Relaxed surfaces of CaMoO4 (I41/a)

Miller indices refer to the conventional cell with roughly a = 5.2 Å, c = 11.4 Å. A slab's termination, or an adsorbate's site, needn't be the most stable one. Unless it was free, the lattice is the bulk crystal's, which may come from another functional.

A (112) slab (8 Ca, 8 Mo and 32 O atoms), relaxed in r2SCAN:
48
Lattice="6.786 0 0 0 7.3902 0 0 0 27.8051" pbc="T T F"
O 1.494 0.758 7.544
O 4.585 0.462 8.428
O 6.758 6.026 8.652
O 4.143 4.934 8.856
Mo 1.689 0.977 9.21
Mo 5.141 6.393 9.225
O 2.66 2.498 9.379
Ca 4.963 2.669 9.37
Ca 1.817 4.754 9.4
O 0.09 1.398 9.916
O 2.373 6.893 10.019
O 6.459 4.195 10.612
O 5.13 6.733 10.995
O 2.488 4.25 11.571
O 4.655 2.407 11.674
O 2.076 1.342 12.096
Ca 6.487 0.902 12.306
Mo 6.458 4.607 12.343
Ca 3.108 6.493 12.327
Mo 3.068 2.78 12.385
O 0.679 6.055 12.558
O 4.861 4.924 13.062
O 0.322 3.178 13.175
O 4.452 0.601 13.677
O 3.084 3.094 14.129
O 0.428 0.517 14.63
O 2.675 6.161 14.743
O 0.071 5.03 15.247
Mo 4.468 0.916 15.421
Ca 1.049 2.793 15.499
Ca 4.428 4.592 15.479
Mo 1.078 6.478 15.462
O 5.46 2.353 15.709
O 2.881 1.288 16.131
O 5.048 6.835 16.234
O 2.406 4.352 16.81
O 1.077 6.89 17.193
O 5.163 4.192 17.786
O 0.66 2.297 17.889
Ca 2.573 1.026 18.435
O 4.876 1.198 18.427
Ca 5.719 6.331 18.405
Mo 5.847 2.718 18.595
Mo 2.395 4.692 18.58
O 3.393 6.151 18.95
O 0.778 5.06 19.153
O 2.951 3.233 19.377
O 6.042 2.938 20.261

A (101) slab (6 Ca, 6 Mo and 24 O atoms), relaxed in r2SCAN:
36
Lattice="5.2256 0 0 -2.6128 6.2628 0 0 0 28.0802" pbc="T T F"
O -0.226 1.929 7.406
Ca 1.258 0.152 7.825
O 3.33 4.198 7.812
O 0.625 5.141 8.332
Mo 3.961 2.745 8.571
O 2.56 1.676 8.902
O -0.037 0.343 9.671
Mo 1.305 5.376 9.924
O -0.437 3.123 10.114
O 2.129 3.968 10.637
O -0.017 5.926 10.985
Ca 1.317 1.743 11.076
Ca -1.302 4.281 12.235
O 5.16 0.05 12.35
O 3.133 2.026 12.699
O 0.513 2.852 13.061
Mo 3.91 0.619 13.465
O 0.029 5.678 13.759
O 2.584 4.39 14.321
Mo 1.316 3.187 14.615
O 4.712 0.954 15.019
O 2.093 1.779 15.381
O 0.066 3.756 15.73
Ca -1.311 5.787 15.845
Ca 3.909 2.063 17.004
O 2.63 4.142 17.096
O 0.484 6.1 17.443
O 0.437 0.682 17.966
Mo 1.308 4.692 18.156
O 0.037 3.462 18.409
O 2.666 2.13 19.178
Mo 1.264 1.06 19.51
O 1.988 4.928 19.748
Ca -1.258 3.654 20.255
O -0.718 5.87 20.268
O 0.226 1.876 20.674

A (001) slab (4 Ca, 4 Mo and 16 O atoms), relaxed in r2SCAN:
24
Lattice="5.2256 0 0 0 5.2256 0 0 0 25.4867" pbc="T T F"
O 4.071 3.048 7.551
O 1.154 4.791 7.551
Mo 0 3.919 8.532
Ca 2.613 1.306 8.579
O 0.894 2.632 9.435
O 4.332 5.206 9.435
O 3.458 2.656 10.364
O 1.767 5.182 10.364
Ca 0 1.306 11.306
Mo 2.613 3.919 11.3
O 1.362 3.13 12.275
O 3.864 4.709 12.275
O 1.362 0.517 13.212
O 3.864 2.096 13.212
Mo 2.613 1.306 14.187
Ca 0 3.919 14.181
O 3.458 0.044 15.122
O 1.767 2.569 15.122
O 0.894 0.019 16.051
O 4.332 2.594 16.051
Ca 2.613 3.919 16.907
Mo 0 1.306 16.955
O 4.071 0.435 17.936
O 1.154 2.178 17.936

A (114) slab (10 Ca, 10 Mo and 40 O atoms), relaxed in r2SCAN:
60
Lattice="7.3902 0 0 3.6951 9.328 0 0 0 28.4672" pbc="T T F"
O 7.211 8.034 7.583
Mo 6.666 7.876 9.19
O 3.311 1.561 9.297
Ca 10.223 8.114 9.353
O 5.062 8.752 9.435
O 6.439 6.165 9.47
O 6.262 1.12 9.608
O 2.898 5.798 9.759
O 8.092 8.381 10.202
Ca 1.119 1.641 10.264
Mo 4.738 1.873 10.266
O 4.961 3.601 10.261
O 2.242 3.417 11.345
Mo 2.691 5.144 11.366
Ca 6.331 5.08 11.505
O 3.213 7.981 11.621
O 4.34 1.334 11.938
O 6.873 2.696 11.996
O 8.624 5.949 11.992
O 6.062 7.438 11.991
O 1.326 0.693 12.382
O 4.151 5.389 12.383
Ca 8.321 8.3 12.543
Mo 4.651 8.293 12.611
Mo 6.5 2.138 13.637
Ca 2.82 2.194 13.619
O 6.198 0.386 13.768
O 6.819 5.035 13.871
O 5.049 3.002 14.201
O 6.761 9.122 14.211
O 2.341 4.489 14.266
O 4.324 7.698 14.256
O 7.961 2.457 14.597
O 8.582 7.106 14.699
Ca 4.571 5.298 14.848
Mo 8.28 5.354 14.83
Mo 6.434 8.527 15.856
Ca 10.155 8.52 15.924
O 3.239 2.102 16.084
O 6.064 6.799 16.085
O 1.329 0.054 16.476
O 6.156 1.543 16.475
O 7.907 4.795 16.471
O 3.051 6.157 16.529
O 7.873 8.838 16.846
Ca 1.059 2.412 16.962
Mo 4.699 2.348 17.101
O 5.148 4.074 17.122
O 2.429 3.891 18.206
Mo 2.652 5.618 18.202
Ca 6.271 5.851 18.203
O 10.384 8.439 18.265
O 4.492 1.693 18.708
O 8.518 6.371 18.859
O 0.952 1.327 18.997
O 6.024 8.067 19.032
Ca 8.252 8.706 19.115
O 4.079 5.931 19.17
Mo 4.419 8.943 19.277
O 3.874 8.786 20.884
